Relaxed crystal structures

BiSbF8 (P21/m), relaxed in r2SCAN+D4:
{"group": "P2_1/m", "cell": {"a": 6.314, "b": 6.665, "c": 7.144, "beta": 105.13}, "sites": [["Sb", "2e", 0.1917, 0.25, 0.3124], ["Bi", "2e", 0.5751, 0.25, 0.9206], ["F", "2e", 0.4529, 0.25, 0.2194], ["F", "2e", 0.3853, 0.25, 0.5674], ["F", "2e", 0.9512, 0.25, 0.4162], ["F", "2e", 1.0058, 0.25, 0.0567], ["F", "4f", 0.2148, -0.0325, 0.3014], ["F", "4f", 0.3071, 0.0312, 0.8905]]}

BiBrF8 (P2/c), relaxed in r2SCAN+D4:
{"group": "P2/c", "cell": {"a": 5.132, "b": 5.601, "c": 11.483, "beta": 101}, "sites": [["Bi", "2a", 0, 0, 0], ["Br", "2f", 0.5, 0.3141, 0.25], ["F", "4g", 0.3748, 0.0519, 0.1048], ["F", "4g", 0.4096, 0.5298, 0.141], ["F", "4g", 0.1042, 0.1919, -0.1276], ["F", "4g", -0.1197, 0.2907, 0.0733]]}

AuSbF8 (P-1), relaxed in r2SCAN+D4:
{"group": "P-1", "cell": {"a": 5.037, "b": 7.54, "c": 9.396, "alpha": 69.71, "beta": 63.2, "gamma": 89.93}, "sites": [["Sb", "2i", 0.0834, -0.1986, 0.2815], ["Au", "2i", -0.0681, 0.2279, 0.2127], ["F", "2i", 0.0739, -0.1757, 0.4754], ["F", "2i", 0.0874, -0.1581, 0.0734], ["F", "2i", 0.287, 0.0849, 0.1622], ["F", "2i", -0.2703, -0.0546, 0.3289], ["F", "2i", 0.1538, 0.48, 0.1032], ["F", "2i", -0.4283, 0.3268, 0.2785], ["F", "2i", 0.4589, -0.271, 0.2115], ["F", "2i", -0.1797, -0.4328, 0.4086]]}

BiAuF8 (P-1), relaxed in r2SCAN+D4:
{"group": "P-1", "cell": {"a": 5.483, "b": 5.754, "c": 12.335, "alpha": 94.59, "beta": 94.19, "gamma": 56.62}, "sites": [["Bi", "2i", 0.2018, -0.29, -0.3505], ["Au", "2i", 0.0851, -0.2909, -0.0929], ["F", "2i", 0.398, -0.3439, -0.1874], ["F", "2i", -0.0942, -0.2896, -0.2405], ["F", "2i", 0.2572, -0.2759, 0.0444], ["F", "2i", -0.2311, -0.2295, -0.0152], ["F", "2i", 0.5405, -0.3236, -0.4131], ["F", "2i", -0.0639, -0.2084, -0.4783], ["F", "2i", 0.0056, 0.1054, -0.3012], ["F", "2i", 0.384, -0.6953, -0.3538]]}

Au(AsF6)F2 (P-1), relaxed in r2SCAN+D4:
{"group": "P-1", "cell": {"a": 4.859, "b": 7.369, "c": 10.028, "alpha": 64.94, "beta": 62.05, "gamma": 88.39}, "sites": [["As", "2i", 0.1008, -0.1659, 0.2896], ["Au", "2i", -0.0519, 0.2649, 0.214], ["F", "2i", 0.0924, -0.1724, 0.4636], ["F", "2i", 0.0945, -0.1011, 0.1078], ["F", "2i", 0.3156, 0.1163, 0.176], ["F", "2i", -0.2576, -0.0367, 0.3482], ["F", "2i", 0.1725, 0.5398, 0.0831], ["F", "2i", -0.4298, 0.3646, 0.2728], ["F", "2i", 0.4533, -0.2364, 0.2222], ["F", "2i", -0.1527, -0.394, 0.4006]]}

AuSbF8 (P-1), relaxed in r2SCAN+D4:
{"group": "P-1", "cell": {"a": 5.025, "b": 5.233, "c": 13.579, "alpha": 71.8, "beta": 106.57, "gamma": 74.52}, "sites": [["Sb", "2i", -0.0257, 0.1725, -0.3382], ["Au", "2i", -0.1077, 0.3098, -0.1333], ["F", "2i", 0.2163, 0.1578, -0.1868], ["F", "2i", -0.3483, 0.3771, -0.2942], ["F", "2i", 0.1499, 0.2129, 0.0163], ["F", "2i", -0.4375, 0.4544, -0.0988], ["F", "2i", 0.3316, -0.0256, -0.3438], ["F", "2i", -0.3078, 0.2103, -0.4697], ["F", "2i", -0.0162, 0.5389, -0.4022], ["F", "2i", -0.0473, -0.1685, -0.2487]]}

AgAuF8 (P-1), relaxed in r2SCAN+D4:
{"group": "P-1", "cell": {"a": 4.895, "b": 7.653, "c": 8.698, "alpha": 72.75, "beta": 64.44, "gamma": 90.83}, "sites": [["Au", "2i", 0.0587, -0.1881, 0.2825], ["Ag", "2i", -0.062, 0.2213, 0.2103], ["F", "2i", 0.0636, -0.1862, 0.5012], ["F", "2i", 0.0561, -0.1825, 0.0613], ["F", "2i", 0.2966, 0.0687, 0.1583], ["F", "2i", -0.2934, -0.0493, 0.3342], ["F", "2i", 0.1822, 0.4546, 0.0949], ["F", "2i", -0.4205, 0.3258, 0.2774], ["F", "2i", 0.4095, -0.3018, 0.2258], ["F", "2i", -0.1877, -0.4227, 0.4037]]}

Au(AsF6)F2 (P-1), relaxed in r2SCAN+D4:
{"group": "P-1", "cell": {"a": 4.877, "b": 7.577, "c": 8.852, "alpha": 71.25, "beta": 92.75, "gamma": 74.7}, "sites": [["As", "2i", -0.1734, -0.3321, 0.1781], ["Au", "2i", -0.1077, 0.0003, 0.2927], ["F", "2i", 0.1081, -0.267, 0.2908], ["F", "2i", -0.4017, -0.0873, 0.1899], ["F", "2i", 0.201, 0.0554, 0.3872], ["F", "2i", -0.3402, 0.2458, 0.2825], ["F", "2i", 0.0739, -0.5349, 0.1807], ["F", "2i", -0.4644, -0.343, 0.0752], ["F", "2i", -0.0813, -0.1858, 0.009], ["F", "2i", -0.2601, -0.4326, 0.3628]]}

Au(AsF6)F2 (P-1), relaxed in r2SCAN+D4:
{"group": "P-1", "cell": {"a": 5.013, "b": 7.572, "c": 9.265, "alpha": 112.35, "beta": 60.95, "gamma": 109.42}, "sites": [["As", "2i", 0.0781, -0.2003, 0.1824], ["Au", "2i", -0.0608, 0.2151, 0.3209], ["F", "2i", 0.0847, -0.167, 0.3729], ["F", "2i", 0.0596, -0.1784, 0.0107], ["F", "2i", 0.2926, 0.0635, 0.2007], ["F", "2i", -0.266, -0.0667, 0.3163], ["F", "2i", 0.1694, 0.466, 0.3098], ["F", "2i", -0.4238, 0.3196, 0.4293], ["F", "2i", 0.4222, -0.2752, 0.0648], ["F", "2i", -0.1682, -0.4138, 0.1851]]}

Au(AsF6)F2 (P-1), relaxed in r2SCAN+rVV10:
{"group": "P-1", "cell": {"a": 4.793, "b": 7.294, "c": 9.855, "alpha": 65.64, "beta": 61.91, "gamma": 88.85}, "sites": [["As", "2i", 0.102, -0.169, 0.289], ["Au", "2i", -0.0504, 0.2638, 0.2134], ["F", "2i", 0.0928, -0.1744, 0.4659], ["F", "2i", 0.0974, -0.1039, 0.1043], ["F", "2i", 0.3217, 0.1145, 0.1752], ["F", "2i", -0.2609, -0.0393, 0.3495], ["F", "2i", 0.1775, 0.5406, 0.0817], ["F", "2i", -0.4339, 0.3637, 0.2739], ["F", "2i", 0.4591, -0.2404, 0.2201], ["F", "2i", -0.1566, -0.3986, 0.4008]]}

Au(AsF6)F2 (P-1), relaxed in r2SCAN+rVV10:
{"group": "P-1", "cell": {"a": 5.158, "b": 8.287, "c": 8.114, "alpha": 62.91, "beta": 64.14, "gamma": 77.79}, "sites": [["As", "2i", 0.2584, -0.2767, -0.3487], ["Au", "2i", 0.2807, -0.1938, -0.021], ["F", "2i", 0.3087, -0.3995, -0.0969], ["F", "2i", 0.2908, -0.0764, -0.3047], ["F", "2i", 0.2888, -0.3333, 0.2352], ["F", "2i", 0.2331, 0.0166, 0.0259], ["F", "2i", 0.2219, -0.4781, -0.3396], ["F", "2i", 0.2171, -0.13, -0.5629], ["F", "2i", 0.623, -0.2801, -0.4563], ["F", "2i", -0.0987, -0.267, -0.2006]]}

AuTaF8 (P-1), relaxed in r2SCAN+rVV10:
{"group": "P-1", "cell": {"a": 5.111, "b": 6.785, "c": 9.12, "alpha": 80.94, "beta": 61.36, "gamma": 91.56}, "sites": [["Ta", "2i", 0.1183, -0.2559, 0.2545], ["Au", "2i", -0.0595, 0.2051, 0.2354], ["F", "2i", 0.1262, -0.176, 0.4407], ["F", "2i", 0.0959, -0.1731, 0.0553], ["F", "2i", 0.2999, 0.0592, 0.1709], ["F", "2i", -0.2492, -0.0733, 0.3325], ["F", "2i", 0.1618, 0.4755, 0.1398], ["F", "2i", -0.4243, 0.314, 0.2936], ["F", "2i", 0.5154, -0.2972, 0.1692], ["F", "2i", -0.1872, -0.4491, 0.4167]]}

AuIF8 (P-1), relaxed in r2SCAN+D4:
{"group": "P-1", "cell": {"a": 5.81, "b": 6.23, "c": 9.433, "alpha": 83.02, "beta": 62.93, "gamma": 82.42}, "sites": [["I", "2i", 0.22, -0.2126, 0.2487], ["Au", "2i", -0.3969, 0.2531, 0.3965], ["F", "2i", 0.1002, -0.0617, 0.6043], ["F", "2i", 0.0969, -0.092, 0.108], ["F", "2i", 0.4014, 0.0377, 0.1785], ["F", "2i", -0.4549, -0.216, 0.3698], ["F", "2i", 0.0638, 0.5485, 0.2338], ["F", "2i", -0.2468, 0.2897, 0.1716], ["F", "2i", 0.5148, -0.3377, 0.0953], ["F", "2i", -0.2936, -0.4305, 0.5858]]}

AuSbF8 (P-1), relaxed in r2SCAN+rVV10:
{"group": "P-1", "cell": {"a": 4.969, "b": 7.457, "c": 9.297, "alpha": 69.98, "beta": 62.95, "gamma": 90.11}, "sites": [["Sb", "2i", 0.0848, -0.1992, 0.2814], ["Au", "2i", -0.0693, 0.2304, 0.2124], ["F", "2i", 0.0754, -0.1759, 0.4773], ["F", "2i", 0.0899, -0.1557, 0.0707], ["F", "2i", 0.2917, 0.0872, 0.1621], ["F", "2i", -0.2753, -0.055, 0.3316], ["F", "2i", 0.1567, 0.4855, 0.1006], ["F", "2i", -0.4359, 0.3295, 0.2789], ["F", "2i", 0.4663, -0.2718, 0.2092], ["F", "2i", -0.1824, -0.4363, 0.4098]]}

BiClF8 (P2/c), relaxed in r2SCAN+D4:
{"group": "P2/c", "cell": {"a": 5.113, "b": 5.589, "c": 11.108, "beta": 99.62}, "sites": [["Bi", "2a", 0, 0, 0], ["Cl", "2f", 0.5, 0.3203, 0.25], ["F", "4g", 0.3626, 0.048, 0.112], ["F", "4g", 0.3998, 0.5135, 0.1467], ["F", "4g", 0.124, 0.1945, -0.1277], ["F", "4g", -0.1318, 0.293, 0.0715]]}
